Relaxed crystal structures

PtTeO4 (C2/c), relaxed in r2SCAN:
{"group": "C2/c", "cell": {"a": 8.132, "b": 7.682, "c": 6.654, "beta": 92.35}, "sites": [["Pt", "4c", 0.25, 0.25, 0], ["Te", "4e", 0, -0.0156, 0.25], ["O", "8f", 0.0221, 0.1657, 0.0441], ["O", "8f", 0.2217, 0.086, 0.7705]]}

PtSeO4 (C2/c), relaxed in r2SCAN:
{"group": "C2/c", "cell": {"a": 7.434, "b": 6.902, "c": 7.727, "beta": 101.79}, "sites": [["Pt", "4c", 0.25, 0.25, 0], ["Se", "4e", 0, 0.0642, 0.25], ["O", "8f", 0.0101, 0.2013, 0.0734], ["O", "8f", 0.1949, 0.0631, 0.7963]]}

PtTeO4 (P42/m), relaxed in r2SCAN:
{"group": "P4_2/m", "cell": {"a": 4.414, "c": 9.858}, "sites": [["Pt", "2c", 0, 0.5, 0], ["Te", "2e", 0, 0, 0.25], ["O", "8k", 0.2207, 0.2688, 0.1434]]}

PtSeO4 (P42/m), relaxed in r2SCAN:
{"group": "P4_2/m", "cell": {"a": 4.398, "c": 9.208}, "sites": [["Pt", "2c", 0, 0.5, 0], ["Se", "2e", 0, 0, 0.25], ["O", "8k", 0.2062, 0.242, 0.1504]]}

PdSO4 (P42/m), relaxed in r2SCAN:
{"group": "P4_2/m", "cell": {"a": 4.304, "c": 8.875}, "sites": [["Pd", "2c", 0, 0.5, 0], ["S", "2e", 0, 0, 0.25], ["O", "8k", 0.1871, 0.217, 0.1569]]}
